Relaxed surfaces of IMgInO6 (P42nm)

Miller indices refer to the conventional cell with roughly a = 4.7 Å, c = 9.3 Å. A slab's termination, or an adsorbate's site, needn't be the most stable one. Unless it was free, the lattice is the bulk crystal's, which may come from another functional.

A (110) slab (8 I, 8 In, 8 Mg and 48 O atoms), relaxed in r2SCAN+rVV10:
72
Lattice="6.6654 0 0 0 9.3381 0 0 0 28.0971" pbc="T T F"
O 0 0.067 7.184
O 3.333 3.207 7.795
O 3.333 6.067 7.769
O 1.38 4.61 8.905
O 5.285 4.61 8.905
I 3.333 4.669 8.915
I 0 9.328 8.941
O 1.308 7.9 8.988
O 5.357 7.9 8.988
O 1.254 1.45 9.11
O 5.411 1.45 9.11
Mg 0 3.097 9.141
In 0 6.202 9.096
Mg 3.333 7.635 9.141
In 3.333 1.633 9.263
O 3.333 6.023 10.271
O 3.333 3.402 10.364
O 3.333 9.231 10.478
O 0 9.228 10.867
O 0 3.279 11.128
O 0 6.065 11.198
O 2.119 1.402 12.335
O 4.547 1.402 12.335
In 0 1.478 12.31
Mg 3.333 3.11 12.401
I 0 4.637 12.428
O 1.871 4.595 12.434
O 4.795 4.595 12.434
In 3.333 6.158 12.358
Mg 0 7.767 12.373
O 2.058 7.926 12.383
O 4.608 7.926 12.383
I 3.333 9.302 12.382
O 0 6.085 13.627
O 0 3.215 13.657
O 0 9.287 13.835
O 3.333 9.287 14.262
O 3.333 3.215 14.44
O 3.333 6.085 14.47
Mg 0 3.11 15.696
O 1.462 4.595 15.663
I 3.333 4.637 15.669
O 5.203 4.595 15.663
In 0 6.158 15.74
Mg 3.333 7.767 15.724
O 1.275 7.926 15.714
O 5.39 7.926 15.714
I 0 9.302 15.715
O 1.214 1.402 15.763
O 5.451 1.402 15.763
In 3.333 1.478 15.787
O 3.333 6.065 16.899
O 3.333 3.279 16.97
O 3.333 9.228 17.23
O 0 9.231 17.619
O 0 3.402 17.733
O 0 6.023 17.826
In 0 1.633 18.834
O 2.079 1.45 18.987
O 4.587 1.45 18.987
Mg 3.333 3.097 18.956
In 3.333 6.202 19.001
Mg 0 7.635 18.957
O 2.024 7.9 19.109
O 4.641 7.9 19.109
O 1.953 4.61 19.192
O 4.713 4.61 19.192
I 0 4.669 19.182
I 3.333 9.328 19.156
O 0 3.207 20.302
O 0 6.067 20.328
O 3.333 0.067 20.913

A (110) slab (12 I, 12 In, 12 Mg and 72 O atoms), relaxed in r2SCAN+rVV10 with the first 36 atoms held:
108
Lattice="6.6654 0 0 0 9.3381 0 0 0 34.7626" pbc="T T F"
O 3.333 9.272 14.262
O 3.333 3.263 14.439
O 3.333 6.08 14.497
O 1.218 1.411 15.715
O 5.448 1.411 15.715
In 3.333 1.509 15.715
Mg 0 3.102 15.715
O 1.453 4.603 15.715
I 3.333 4.644 15.715
O 5.212 4.603 15.715
In 0 6.178 15.715
Mg 3.333 7.771 15.715
O 1.276 7.932 15.715
O 5.389 7.932 15.715
I 0 9.314 15.715
O 3.333 6.08 16.933
O 3.333 3.263 16.991
O 3.333 9.272 17.168
O 0 9.272 17.594
O 0 3.263 17.772
O 0 6.08 17.83
O 2.115 1.411 19.048
O 4.551 1.411 19.048
In 0 1.509 19.048
Mg 3.333 3.102 19.048
I 0 4.644 19.048
O 1.88 4.603 19.048
O 4.786 4.603 19.048
In 3.333 6.178 19.048
Mg 0 7.771 19.048
O 2.057 7.932 19.048
O 4.609 7.932 19.048
I 3.333 9.314 19.048
O 0 3.263 20.324
O 0 6.08 20.266
O 0 9.272 20.501
O 0 0.065 7.186
O 3.333 3.214 7.796
O 3.333 6.072 7.778
O 1.38 4.611 8.909
O 5.285 4.611 8.909
I 3.333 4.672 8.921
I 0 9.331 8.944
O 1.309 7.903 8.993
O 5.357 7.903 8.993
O 1.255 1.451 9.108
O 5.411 1.451 9.108
Mg 0 3.097 9.145
In 0 6.204 9.091
Mg 3.333 7.635 9.152
In 3.333 1.635 9.258
O 3.333 6.021 10.282
O 3.333 3.399 10.365
O 3.333 9.236 10.48
O 0 9.237 10.869
O 0 3.271 11.134
O 0 6.062 11.192
O 2.12 1.403 12.349
O 4.545 1.403 12.349
In 0 1.477 12.332
Mg 3.333 3.115 12.399
I 0 4.636 12.424
O 1.87 4.597 12.433
O 4.795 4.597 12.433
In 3.333 6.156 12.376
Mg 0 7.769 12.363
O 2.058 7.923 12.379
O 4.607 7.923 12.379
I 3.333 9.299 12.382
O 0 6.089 13.616
O 0 3.23 13.667
O 0 9.272 13.828
O 3.333 9.272 20.935
O 3.333 3.23 21.096
O 3.333 6.089 21.147
O 1.462 4.597 22.329
I 3.333 4.636 22.339
O 5.203 4.597 22.329
O 1.212 1.403 22.414
O 5.453 1.403 22.414
In 3.333 1.477 22.431
Mg 0 3.115 22.363
In 0 6.156 22.387
Mg 3.333 7.769 22.399
O 1.274 7.923 22.383
O 5.391 7.923 22.383
I 0 9.299 22.381
O 3.333 3.271 23.629
O 3.333 6.062 23.571
O 3.333 9.237 23.894
O 0 9.236 24.283
O 0 3.399 24.398
O 0 6.021 24.481
In 0 1.635 25.504
Mg 3.333 3.097 25.617
Mg 0 7.635 25.611
O 2.078 1.451 25.654
O 4.587 1.451 25.654
In 3.333 6.204 25.671
I 0 4.672 25.841
O 2.024 7.903 25.769
O 4.641 7.903 25.769
I 3.333 9.331 25.819
O 1.953 4.611 25.853
O 4.713 4.611 25.853
O 0 3.214 26.966
O 0 6.072 26.984
O 3.333 0.065 27.577
